Relaxed structures: I-42d SiO2(100) on F-43m AlAs(110)

2 cells of SiO2(100) on 3 of AlAs(110), with [001] along [1-1-2]; the film is strained by +0.5% and −4.9% in the plane and +1.4% along its normal. The learned potential PET-MAD placed the film on the substrate, for up to three pairs of terminations. DFT then relaxed up to 6 Å on each side of the interface, with the rest of the substrate held and the rest of the film rigid, and the same atoms of each slab alone.

The strained slab of I-42d SiO2(100) alone (64 O and 32 Si atoms), relaxed in r2SCAN+rVV10:
96
Lattice="4.0073 5.6672 0 -8.0146 5.6672 0 0 0 33.6" pbc="T T F"
O -3.079 7.494 7.14
O 0.907 4.641 7.167
O -0.903 0.671 7.707
O -4.912 3.54 7.723
Si 1.527 5.847 7.834
Si -2.473 8.683 7.843
O 0.638 7.047 8.478
O -3.394 9.843 8.518
Si 3.873 5.535 8.88
Si -0.128 8.383 8.875
O 2.331 5.143 9.605
O -1.665 7.947 9.597
O -3.055 3.62 9.676
O -7.059 6.443 9.664
O -0.28 4.176 10.017
O -4.284 7.003 10.015
Si -1.817 4.182 10.578
Si 1.243 4.326 10.579
Si -5.825 7.013 10.569
Si -2.763 7.155 10.583
O 1.851 2.884 10.917
O -2.158 5.717 10.94
O -1.812 3.29 11.933
O 1.181 5.214 11.932
O -5.825 6.129 11.93
O -2.825 8.056 11.928
O 3.689 5.672 12.524
O -0.318 8.508 12.526
Si -2.82 2.845 13.114
Si -6.827 5.678 13.114
Si 2.184 5.67 13.115
Si -1.823 8.504 13.115
O 1.681 7.09 13.684
O -2.326 9.923 13.684
O -2.781 3.874 14.353
O 2.147 4.64 14.354
O -6.788 6.708 14.353
O -1.86 7.474 14.354
O -0.318 4.263 15.021
O -4.325 7.096 15.021
Si -1.823 4.253 15.592
Si 1.188 4.262 15.592
Si -5.83 7.087 15.592
Si -2.819 7.095 15.592
O 1.681 2.839 16.162
O -2.326 5.673 16.162
O -1.86 3.224 16.831
O 1.227 5.291 16.831
O -5.867 6.057 16.831
O -2.781 8.125 16.831
O 3.689 5.679 17.499
O -0.318 8.513 17.499
Si -2.82 2.845 18.07
Si -6.827 5.678 18.07
Si 2.184 5.67 18.07
Si -1.823 8.504 18.07
O 1.681 7.09 18.639
O -2.326 9.923 18.639
O -2.781 3.874 19.308
O 2.147 4.64 19.309
O -6.788 6.708 19.308
O -1.86 7.474 19.309
O -0.318 4.263 19.977
O -4.325 7.096 19.977
Si -1.823 4.253 20.548
Si 1.188 4.262 20.547
Si -5.83 7.087 20.548
Si -2.819 7.095 20.547
O 1.681 2.839 21.117
O -2.326 5.673 21.117
O -1.87 3.21 21.781
O 1.231 5.295 21.789
O -5.877 6.044 21.781
O -2.776 8.129 21.789
O 3.676 5.83 22.535
O -0.332 8.663 22.535
Si 2.153 5.744 23.025
Si -1.854 8.577 23.025
Si -2.815 2.934 23.064
Si -6.823 5.768 23.064
O 1.581 7.124 23.614
O -2.427 9.957 23.614
O -2.634 4.052 24.221
O 2.163 4.585 24.204
O -6.641 6.886 24.221
O -1.844 7.419 24.204
Si 1.21 3.793 25.179
O -0.255 4.306 25.152
Si -2.797 6.627 25.179
O -4.262 7.139 25.152
Si -1.836 3.982 25.7
Si -5.843 6.815 25.7
O 1.779 2.735 26.177
O -2.229 5.569 26.177
O -1.986 2.773 26.602
O -5.993 5.606 26.602
